Relaxed crystal structures

LaPd4As2 (P42/mnm), relaxed in r2SCAN:
{"group": "P4_2/mnm", "cell": {"a": 7.834, "c": 4.071}, "sites": [["La", "2a", 0, 0, 0], ["Pd", "8i", 0.1551, 0.593, 0], ["As", "4f", 0.2808, 0.2808, 0]]}

KPd4As2 (R-3m), relaxed in r2SCAN:
{"group": "R-3m", "cell": {"a": 4.346, "c": 25.734}, "sites": [["K", "3a", 0, 0, 0], ["Pd", "6c", 0, 0, 0.4354], ["Pd", "6c", 0, 0, 0.1429], ["As", "6c", 0, 0, 0.2374]]}

CsPd4As2 (Cmmm), relaxed in r2SCAN:
{"group": "Cmmm", "cell": {"a": 4.128, "b": 18.857, "c": 3.971}, "sites": [["Cs", "2a", 0, 0, 0], ["Pd", "4i", 0, 0.3013, 0], ["Pd", "4j", 0, 0.195, 0.5], ["As", "4j", 0, 0.3751, 0.5]]}

Pd4TlAs2 (R-3m), relaxed in r2SCAN:
{"group": "R-3m", "cell": {"a": 4.223, "c": 26.348}, "sites": [["Tl", "3a", 0, 0, 0], ["Pd", "6c", 0, 0, 0.4175], ["Pd", "6c", 0, 0, 0.1378], ["As", "6c", 0, 0, 0.232]]}

CsNi4As2 (R-3m), relaxed in r2SCAN:
{"group": "R-3m", "cell": {"a": 3.969, "c": 27.645}, "sites": [["Cs", "3a", 0, 0, 0], ["Ni", "6c", 0, 0, 0.4547], ["Ni", "6c", 0, 0, 0.1487], ["As", "6c", 0, 0, 0.2324]]}

CsNi4As2 (Cmmm), relaxed in r2SCAN:
{"group": "Cmmm", "cell": {"a": 3.77, "b": 18.649, "c": 3.687}, "sites": [["Cs", "2a", 0, 0, 0], ["Ni", "4i", 0, 0.2925, 0], ["Ni", "4j", 0, 0.2052, 0.5], ["As", "4j", 0, 0.3658, 0.5]]}

CsNi4As2 (P63/mmc), relaxed in r2SCAN:
{"group": "P6_3/mmc", "cell": {"a": 3.965, "c": 18.454}, "sites": [["Cs", "2d", "1/3", "2/3", 0.75], ["Ni", "4e", 0, 0, 0.067], ["Ni", "4f", "1/3", "2/3", 0.9735], ["As", "4f", "1/3", "2/3", 0.0994]]}
